Relaxed structures: Fm-3m TiN(100) on Fm-3m NdN(100)

8 cells of TiN(100) on 5 of NdN(100), with [010] along [01-3]; the film is strained by −3.9% and −3.9% in the plane and +1.5% along its normal. The learned potential PET-MAD placed the film on the substrate, for up to three pairs of terminations. DFT then relaxed up to 6 Å on each side of the interface, with the rest of the substrate held and the rest of the film rigid, and the same atoms of each slab alone.

The interface (93 N, 45 Nd and 48 Ti atoms), relaxed in r2SCAN+rVV10:
186
Lattice="3.6376 7.2753 0 -7.2753 3.6376 0 0 0 48" pbc="T T F"
Nd 0.002 0.001 6.689
Nd -3.636 3.639 6.689
Nd 0.002 3.639 6.689
Nd -3.636 7.277 6.689
Nd 0.002 7.277 6.689
N -1.821 1.813 6.807
N -5.459 5.45 6.807
N -1.821 5.45 6.807
N 1.816 5.45 6.807
N -1.821 9.088 6.807
N -0.001 0.002 9.183
N -3.639 3.64 9.183
N -0.002 3.64 9.183
N -3.639 7.277 9.183
N -0.002 7.277 9.183
Nd -1.817 1.819 9.285
Nd -5.455 5.456 9.285
Nd -1.817 5.456 9.285
Nd 1.82 5.456 9.285
Nd -1.817 9.094 9.285
Nd 0 0 11.946
N -1.819 1.819 11.946
Nd -3.638 3.638 11.946
Nd 0 3.638 11.946
N -5.457 5.457 11.946
N -1.819 5.457 11.946
N 1.819 5.457 11.946
Nd -3.638 7.275 11.946
Nd 0 7.275 11.946
N -1.819 9.094 11.946
N 0 0 14.518
Nd -1.819 1.819 14.518
N -3.638 3.638 14.518
N 0 3.638 14.518
Nd -5.457 5.457 14.518
Nd -1.819 5.457 14.518
Nd 1.819 5.457 14.518
N -3.638 7.275 14.518
N 0 7.275 14.518
Nd -1.819 9.094 14.518
Nd 0 0 17.09
N -1.819 1.819 17.09
Nd -3.638 3.638 17.09
Nd 0 3.638 17.09
N -5.457 5.457 17.09
N -1.819 5.457 17.09
N 1.819 5.457 17.09
Nd -3.638 7.275 17.09
Nd 0 7.275 17.09
N -1.819 9.094 17.09
N 0 0 19.662
Nd -1.819 1.819 19.662
N -3.638 3.638 19.662
N 0 3.638 19.662
Nd -5.457 5.457 19.662
Nd -1.819 5.457 19.662
Nd 1.819 5.457 19.662
N -3.638 7.275 19.662
N 0 7.275 19.662
Nd -1.819 9.094 19.662
Nd 0 0 22.235
N -1.819 1.819 22.235
Nd -3.638 3.638 22.235
Nd 0 3.638 22.235
N -5.457 5.457 22.235
N -1.819 5.457 22.235
N 1.819 5.457 22.235
Nd -3.638 7.275 22.235
Nd 0 7.275 22.235
N -1.819 9.094 22.235
Nd -1.818 5.457 24.746
Nd -1.811 1.841 24.814
Nd -5.434 5.449 24.814
Nd 1.797 5.464 24.814
Nd -1.826 9.072 24.814
N 0 0 24.904
N -3.611 3.665 24.895
N -0.027 3.664 24.895
N -3.61 7.249 24.895
N -0.026 7.248 24.894
Nd 0 -0.001 27.305
N -1.829 1.832 27.254
N 1.807 5.447 27.254
N -5.442 5.466 27.254
N -1.809 9.081 27.254
Nd -3.654 3.575 27.354
Nd 0.065 3.62 27.353
Nd -3.7 7.293 27.354
Nd 0.017 7.34 27.354
N -1.815 5.458 27.799
Ti -1.812 5.46 29.667
N -2.745 3.664 30.211
N -0.014 4.527 30.21
N -3.609 6.396 30.209
N -0.876 7.258 30.208
N 0.887 1.83 30.353
Ti -0.945 2.702 30.448
N -5.442 2.764 30.351
Ti -4.571 4.596 30.446
Ti 0.949 6.328 30.445
Ti -2.676 8.222 30.444
N 1.822 8.16 30.353
N -4.509 9.094 30.351
Ti -3.629 1.824 30.475
Ti -5.449 7.281 30.475
Ti -7.267 3.643 30.563
N -3.63 1.824 32.465
N -0.914 2.73 32.48
N -7.267 3.643 32.523
Ti -2.711 3.685 32.532
N -4.542 4.566 32.48
Ti -0.034 4.562 32.533
N -1.811 5.462 32.512
Ti -3.588 6.362 32.532
N 0.921 6.358 32.48
Ti -0.911 7.239 32.531
N -5.449 7.281 32.465
N -2.707 8.193 32.479
Ti 0.914 1.848 32.555
Ti -5.424 2.737 32.554
Ti 1.802 8.186 32.555
Ti -4.535 9.075 32.554
Ti -3.63 1.824 34.599
Ti -0.902 2.731 34.624
Ti -7.267 3.643 34.644
Ti -4.541 4.553 34.624
Ti 0.92 6.37 34.624
Ti -5.449 7.281 34.6
Ti -2.719 8.192 34.623
N -1.813 0.916 34.705
N -5.446 2.732 34.705
N -2.72 3.646 34.684
N 0.005 4.553 34.684
N -6.356 5.464 34.705
Ti -1.811 5.462 34.679
N -3.626 6.371 34.683
N -0.902 7.278 34.683
N -4.541 9.097 34.705
Ti -1.811 0.915 36.833
N -3.629 1.823 36.804
Ti -5.449 2.734 36.833
N -0.901 2.733 36.804
N -7.266 3.642 36.804
Ti -2.72 3.643 36.833
N -4.538 4.552 36.804
Ti 0.008 4.553 36.833
Ti -6.358 5.462 36.833
N -1.81 5.461 36.804
Ti -3.63 6.371 36.833
N 0.918 6.37 36.804
N -5.448 7.28 36.804
Ti -0.902 7.281 36.833
N -2.719 8.189 36.804
Ti -4.539 9.1 36.833
Ti -3.633 1.822 38.94
Ti -0.905 2.732 38.94
Ti -7.271 3.641 38.94
Ti -4.542 4.551 38.94
Ti -1.814 5.46 38.94
Ti 0.914 6.369 38.94
Ti -5.452 7.279 38.94
Ti -2.724 8.188 38.94
N -1.812 0.913 38.96
N -5.45 2.732 38.96
N -2.722 3.641 38.96
N 0.006 4.551 38.96
N -6.359 5.46 38.96
N -3.631 6.369 38.96
N -0.903 7.279 38.96
N -4.541 9.098 38.96
Ti -1.812 0.913 40.979
Ti -5.449 2.732 40.979
Ti -2.721 3.641 40.979
Ti 0.007 4.551 40.979
Ti -6.359 5.46 40.979
Ti -3.63 6.37 40.979
Ti -0.902 7.279 40.979
Ti -4.54 9.098 40.979
N -3.63 1.824 41.206
N -0.902 2.734 41.206
N -7.268 3.643 41.206
N -4.539 4.552 41.206
N -1.811 5.462 41.206
N 0.917 6.371 41.206
N -5.449 7.281 41.206
N -2.72 8.19 41.206

The strained slab of Fm-3m TiN(100) alone (48 N and 48 Ti atoms), relaxed in r2SCAN+rVV10:
96
Lattice="3.6376 7.2753 0 -7.2753 3.6376 0 0 0 24" pbc="T T F"
N -1.808 0.916 6.551
N -5.445 2.735 6.551
N -2.717 3.644 6.551
N 0.011 4.554 6.551
N -6.355 5.463 6.551
N -3.627 6.372 6.551
N -0.898 7.282 6.552
N -4.536 9.101 6.551
Ti -3.627 1.826 6.732
Ti -0.898 2.735 6.732
Ti -7.264 3.644 6.732
Ti -4.536 4.554 6.732
Ti -1.808 5.463 6.732
Ti 0.92 6.373 6.732
Ti -5.445 7.282 6.732
Ti -2.717 8.191 6.732
N -3.626 1.826 8.74
N -0.898 2.735 8.74
N -7.264 3.645 8.74
N -4.536 4.554 8.74
N -1.808 5.463 8.74
N 0.92 6.373 8.74
N -5.445 7.282 8.74
N -2.717 8.192 8.74
Ti -1.808 0.916 8.817
Ti -5.445 2.735 8.817
Ti -2.717 3.644 8.817
Ti 0.011 4.554 8.817
Ti -6.355 5.463 8.817
Ti -3.627 6.373 8.817
Ti -0.898 7.282 8.817
Ti -4.536 9.101 8.817
Ti -3.627 1.826 10.887
Ti -0.898 2.735 10.887
Ti -7.264 3.644 10.888
Ti -4.536 4.554 10.887
Ti -1.808 5.463 10.888
Ti 0.92 6.373 10.887
Ti -5.445 7.282 10.887
Ti -2.717 8.191 10.887
N -1.808 0.916 10.954
N -5.445 2.735 10.954
N -2.717 3.645 10.954
N 0.011 4.554 10.954
N -6.355 5.463 10.954
N -3.626 6.373 10.954
N -0.898 7.282 10.954
N -4.536 9.101 10.954
Ti -1.808 0.917 13.089
N -3.626 1.825 13.06
Ti -5.446 2.736 13.089
N -0.897 2.735 13.06
N -7.263 3.644 13.06
Ti -2.717 3.645 13.089
N -4.535 4.553 13.06
Ti 0.011 4.554 13.089
Ti -6.355 5.464 13.089
N -1.807 5.463 13.06
Ti -3.627 6.373 13.089
N 0.921 6.372 13.06
N -5.444 7.282 13.06
Ti -0.898 7.283 13.089
N -2.716 8.191 13.06
Ti -4.536 9.101 13.089
N -1.809 0.915 15.215
Ti -3.63 1.824 15.196
N -5.447 2.734 15.215
Ti -0.902 2.734 15.196
Ti -7.268 3.643 15.196
N -2.719 3.643 15.215
Ti -4.539 4.553 15.196
N 0.01 4.553 15.215
N -6.356 5.462 15.215
Ti -1.811 5.462 15.196
N -3.628 6.371 15.215
Ti 0.917 6.371 15.196
Ti -5.449 7.281 15.196
N -0.9 7.281 15.215
Ti -2.72 8.19 15.196
N -4.537 9.1 15.215
Ti -1.808 0.915 17.234
Ti -5.446 2.734 17.234
Ti -2.718 3.643 17.234
Ti 0.01 4.552 17.234
Ti -6.356 5.462 17.234
Ti -3.627 6.371 17.234
Ti -0.899 7.281 17.234
Ti -4.537 9.1 17.234
N -3.627 1.826 17.462
N -0.898 2.735 17.462
N -7.264 3.645 17.462
N -4.536 4.554 17.462
N -1.808 5.464 17.462
N 0.92 6.373 17.462
N -5.445 7.282 17.462
N -2.717 8.192 17.462
